Relaxed crystal structures

NaYFe2O4 (C2/m), relaxed in r2SCAN+U:
{"group": "C2/m", "cell": {"a": 5.729, "b": 3.404, "c": 10.826, "beta": 95.74}, "sites": [["Na", "2a", 0, 0, 0], ["Y", "2d", 0, 0.5, 0.5], ["Fe", "4i", 0.2968, 0, 0.7855], ["O", "4i", 0.1817, 0, 0.6052], ["O", "4i", 0.3683, 0, 0.1456]]}

La3FeO5 (Cm), relaxed in r2SCAN+U:
{"group": "Cm", "cell": {"a": 6.802, "b": 3.926, "c": 12.021, "beta": 100.31}, "sites": [["La", "2a", 0, 0, 0], ["La", "2a", 0.1665, 0, 0.5261], ["La", "2a", 0.4183, 0, 0.2687], ["Fe", "2a", 0.5813, 0, 0.7564], ["O", "2a", 0.0736, 0, 0.2325], ["O", "2a", 0.3571, 0, 0.075], ["O", "2a", 0.5229, 0, 0.6002], ["O", "2a", 0.6384, 0, 0.9091], ["O", "2a", 0.8011, 0, 0.4242]]}

La3FeO5 (C2/m), relaxed in r2SCAN+U:
{"group": "C2/m", "cell": {"a": 6.784, "b": 3.946, "c": 23.656, "beta": 96.54}, "sites": [["La", "4i", 0.0872, 0, 0.303], ["La", "4i", 0.1941, 0, 0.5643], ["La", "4i", 0.3044, 0, 0.9356], ["Fe", "4i", 0.3864, 0, 0.1725], ["O", "2a", 0, 0, 0], ["O", "2d", 0, 0.5, 0.5], ["O", "4i", 0.1291, 0, 0.4072], ["O", "4i", 0.2356, 0, 0.668], ["O", "4i", 0.3711, 0, 0.0907], ["O", "4i", 0.3968, 0, 0.2463]]}

La3FeO5 (Pmmm), relaxed in r2SCAN+U:
{"group": "Pmmm", "cell": {"a": 3.93, "b": 4.164, "c": 9.603}, "sites": [["La", "1a", 0, 0, 0], ["La", "2t", 0.5, 0.5, 0.2672], ["Fe", "1c", 0, 0, 0.5], ["O", "1d", 0.5, 0, 0.5], ["O", "2s", 0.5, 0, 0.1596], ["O", "2r", 0, 0.5, 0.1523]]}

La3FeO5 (Pm), relaxed in r2SCAN+U:
{"group": "Pm", "cell": {"a": 6.874, "b": 3.883, "c": 12.074, "beta": 100.4}, "sites": [["La", "1a", 0, 0, 0], ["La", "1a", 0.1883, 0, 0.53], ["La", "1a", 0.4183, 0, 0.2612], ["La", "1b", 0.5015, 0.5, 0.9708], ["La", "1b", 0.6956, 0.5, 0.5031], ["La", "1b", 0.9364, 0.5, 0.2672], ["Fe", "1a", 0.6174, 0, 0.7377], ["Fe", "1b", 0.0698, 0.5, 0.7565], ["O", "1a", 0.0807, 0, 0.2073], ["O", "1a", 0.3889, 0, 0.0701], ["O", "1a", 0.5589, 0, 0.5817], ["O", "1a", 0.6522, 0, 0.8906], ["O", "1a", 0.8656, 0, 0.4197], ["O", "1b", 0.0302, 0.5, 0.6021], ["O", "1b", 0.1328, 0.5, 0.9092], ["O", "1b", 0.2737, 0.5, 0.4116], ["O", "1b", 0.6027, 0.5, 0.2881], ["O", "1b", 0.8345, 0.5, 0.0699]]}
